Relaxed point defects in Y2CoOs3Si4 (P42/nnm)

Each is one defect in a periodic cell, named by the atoms that it adds and removes. Nearby atoms may have rearranged, and its site needn't be the most stable one. Unless it was free, the lattice is the bulk crystal's, which may come from another functional.

One Co vacancy (Co7Os24Si32Y16), relaxed in r2SCAN:
79
Lattice="-11.5861 0 0 5.7931 5.7931 9.6569 0 23.1723 19.3139" pbc="T T T"
Os -1.446 1.451 2.407
Si 0.048 2.945 3.49
Si -5.748 2.913 3.596
Y -8.684 2.89 4.806
Y -5.792 5.799 4.836
Si -8.673 5.809 6.046
Si -2.874 5.83 6.088
Os -7.247 4.344 7.224
Os -4.345 4.345 7.243
Os -1.443 4.346 7.224
Os 1.448 4.345 7.236
Os -10.139 7.236 7.224
Co -7.249 7.233 7.233
Os -4.346 7.247 7.261
Co -1.456 7.249 7.252
Si -5.83 5.816 8.398
Si -0.028 5.821 8.397
Si -8.667 8.653 8.398
Si -2.88 8.673 8.439
Y -2.89 5.792 9.649
Y 2.891 5.787 9.647
Y 0.001 8.683 9.649
Y -5.799 8.684 9.68
Y -2.89 11.592 9.68
Si 2.851 8.706 10.89
Si 0.045 11.57 10.89
Si -2.945 8.738 10.995
Si -5.745 11.538 10.995
Os -1.397 10.138 12.071
Co 1.448 10.138 12.071
Os 4.293 10.138 12.071
Os -10.138 13.041 12.071
Os -7.239 13.032 12.078
Os -1.451 13.032 12.064
Os -4.345 13.086 12.071
Si -2.945 11.538 13.147
Si 0.026 14.509 13.236
Si 2.851 11.57 13.252
Si -5.777 14.528 13.252
Y -5.799 11.592 14.463
Y -2.89 14.484 14.493
Y 2.891 14.489 14.495
Y -5.799 17.378 14.493
Y 0.006 17.373 14.495
Si -5.83 14.46 15.744
Si -0.028 14.455 15.746
Si -8.662 17.407 15.746
Si -2.86 17.402 15.744
Os -4.345 15.931 16.9
Os -1.443 15.93 16.918
Os 1.448 15.931 16.906
Os 4.339 15.932 16.918
Co -7.233 18.835 16.89
Os -4.344 18.833 16.881
Co -1.44 18.819 16.909
Os 1.449 18.822 16.918
Si -5.816 17.416 18.055
Si -0.016 17.395 18.096
Si -2.868 20.248 18.054
Si -8.653 20.253 18.055
Y -2.898 17.385 19.306
Y -5.787 20.282 19.304
Y -0.006 20.277 19.306
Si 2.88 20.321 20.547
Si 0.016 23.127 20.547
Si -2.922 20.302 20.563
Si -5.767 23.146 20.563
Os -7.235 21.724 21.728
Co -4.345 21.724 21.728
Os -1.455 21.724 21.728
Co 1.448 21.724 21.728
Os -7.244 24.623 21.735
Os -4.345 24.614 21.728
Os 1.448 24.569 21.728
Si -2.922 23.146 22.893
Si 2.88 23.127 22.909
Y -2.898 26.063 24.15
Si -5.816 26.032 25.401
Si -0.016 26.053 25.36
